Relaxed structures: Fm-3m LiF(100) on I41/amd BaCu2O2(001)

4 cells of LiF(100) on 1 of BaCu2O2(001), with [01-1] along [100]; the film is strained by +1.5% and +1.5% in the plane and −0.7% along its normal. The learned potential PET-MAD placed the film on the substrate, for up to three pairs of terminations. DFT then relaxed up to 6 Å on each side of the interface, with the rest of the substrate held and the rest of the film rigid, and the same atoms of each slab alone.

The interface (8 Ba, 16 Cu, 36 F, 36 Li and 16 O atoms), relaxed in r2SCAN+rVV10:
112
Lattice="5.6927 0 0 0 5.6927 0 0 0 50.4" pbc="T T F"
Ba 2.846 5.625 7.146
O 5.657 0.018 7.183
Cu 5.679 1.822 7.212
O 2.84 2.892 7.562
Cu 1.48 2.893 8.755
Cu 4.196 2.895 8.762
Ba 5.687 0.007 9.786
O 5.687 2.953 9.823
O 2.843 0.006 9.864
Cu 2.845 1.444 11.022
Cu 2.845 4.246 11.01
O 2.846 2.846 12.223
Ba 0 2.846 12.326
O 0 0 12.43
Cu 1.423 0 13.58
Cu 4.269 0 13.58
O 2.846 0 14.729
Ba 2.846 2.846 14.833
O 0 2.846 14.937
Cu 0 1.423 16.086
Cu 0 4.269 16.086
O 0 0 17.236
Ba 2.846 0 17.34
O 2.846 2.846 17.443
Cu 1.423 2.846 18.593
Cu 4.269 2.846 18.593
O 0 2.846 19.743
Ba 0 0 19.846
O 2.846 0 19.95
Cu 2.857 1.408 21.139
Cu 2.857 4.282 21.129
O 2.864 2.851 22.281
O 0.021 0.129 22.372
Ba 0.019 2.853 22.381
Cu 4.218 0.074 23.422
Cu 1.497 0.057 23.461
O 2.884 0.035 24.638
Cu 5.632 4.663 24.918
Ba 2.838 2.804 24.987
O 0.189 2.875 25.025
Li 0.188 2.804 26.999
Li 3.095 0.029 27.254
F 1.72 1.482 27.369
F 4.455 1.48 27.389
F 1.744 4.267 27.375
F 4.482 4.297 27.372
Li 0.279 0.053 27.476
Li 3.132 2.895 27.764
F 0.263 0.037 29.386
F 3.104 0.034 29.405
Li 4.548 1.448 29.419
Li 1.658 1.458 29.415
F 0.254 2.88 29.427
Li 1.657 4.304 29.406
Li 4.559 4.318 29.424
F 3.107 2.884 29.516
Li 0.264 0.037 31.422
Li 3.105 0.035 31.392
F 1.679 1.452 31.405
F 4.538 1.451 31.405
Li 0.261 2.882 31.397
Li 3.107 2.884 31.429
F 1.679 4.314 31.404
F 4.54 4.315 31.405
F 0.265 0.037 33.381
F 3.111 0.037 33.381
Li 1.688 1.461 33.381
Li 4.534 1.461 33.381
F 0.265 2.884 33.381
F 3.111 2.884 33.381
Li 1.688 4.307 33.381
Li 4.534 4.307 33.381
Li 0.265 0.037 35.35
Li 3.111 0.037 35.35
F 1.688 1.461 35.35
F 4.534 1.461 35.35
Li 0.265 2.884 35.35
Li 3.111 2.884 35.35
F 1.688 4.307 35.35
F 4.534 4.307 35.35
F 0.265 0.037 37.319
F 3.111 0.037 37.319
Li 1.688 1.461 37.319
Li 4.534 1.461 37.319
F 0.265 2.884 37.319
F 3.111 2.884 37.319
Li 1.688 4.307 37.319
Li 4.534 4.307 37.319
Li 0.265 0.037 39.287
Li 3.111 0.037 39.287
F 1.688 1.461 39.287
F 4.534 1.461 39.287
Li 0.265 2.884 39.287
Li 3.111 2.884 39.287
F 1.688 4.307 39.287
F 4.534 4.307 39.287
F 0.267 0.036 41.259
F 3.113 0.036 41.259
Li 1.693 1.463 41.271
Li 4.539 1.463 41.271
F 0.267 2.883 41.259
F 3.113 2.883 41.259
Li 1.693 4.309 41.271
Li 4.539 4.309 41.271
Li 0.266 0.036 43.188
Li 3.112 0.036 43.188
Li 0.266 2.882 43.188
Li 3.112 2.882 43.188
F 1.693 1.46 43.269
F 4.539 1.46 43.269
F 1.693 4.306 43.269
F 4.539 4.306 43.269

The strained slab of Fm-3m LiF(100) alone (36 F and 36 Li atoms), relaxed in r2SCAN+rVV10:
72
Lattice="5.6927 0 0 0 5.6927 0 0 0 30.24" pbc="T T F"
F 1.707 1.464 7.216
F 4.554 1.464 7.216
F 1.707 4.311 7.215
F 4.553 4.311 7.216
Li 0.283 0.04 7.274
Li 3.129 0.04 7.276
Li 0.282 2.885 7.276
Li 3.128 2.888 7.275
F 0.284 0.041 9.211
F 3.13 0.042 9.211
Li 1.704 1.463 9.198
Li 4.55 1.464 9.198
F 0.284 2.888 9.211
F 3.13 2.888 9.211
Li 1.705 4.309 9.198
Li 4.552 4.311 9.198
Li 0.281 0.041 11.181
Li 3.127 0.041 11.181
F 1.706 1.465 11.181
F 4.553 1.465 11.18
Li 0.28 2.887 11.181
Li 3.127 2.888 11.181
F 1.706 4.312 11.181
F 4.553 4.312 11.181
F 0.282 0.043 13.154
F 3.128 0.043 13.154
Li 1.705 1.466 13.154
Li 4.551 1.466 13.154
F 0.282 2.889 13.154
F 3.128 2.889 13.154
Li 1.705 4.312 13.154
Li 4.551 4.312 13.154
Li 0.282 0.043 15.122
Li 3.128 0.043 15.122
F 1.705 1.466 15.122
F 4.551 1.466 15.122
Li 0.282 2.889 15.122
Li 3.128 2.889 15.122
F 1.705 4.312 15.122
F 4.551 4.312 15.122
F 0.282 0.043 17.091
F 3.128 0.043 17.091
Li 1.705 1.466 17.091
Li 4.551 1.466 17.091
F 0.282 2.889 17.091
F 3.128 2.889 17.091
Li 1.705 4.312 17.091
Li 4.551 4.312 17.091
Li 0.282 0.043 19.06
Li 3.128 0.043 19.06
F 1.705 1.466 19.06
F 4.551 1.466 19.06
Li 0.282 2.889 19.06
Li 3.128 2.889 19.06
F 1.705 4.312 19.06
F 4.551 4.312 19.06
F 0.284 0.042 21.031
F 3.13 0.042 21.031
Li 1.71 1.468 21.043
Li 4.556 1.468 21.043
F 0.284 2.888 21.031
F 3.13 2.888 21.031
Li 1.71 4.315 21.043
Li 4.556 4.315 21.043
Li 0.283 0.041 22.961
Li 3.129 0.041 22.961
F 1.71 1.465 23.041
F 4.556 1.465 23.041
Li 0.283 2.887 22.961
Li 3.129 2.887 22.961
F 1.71 4.312 23.041
F 4.556 4.312 23.041
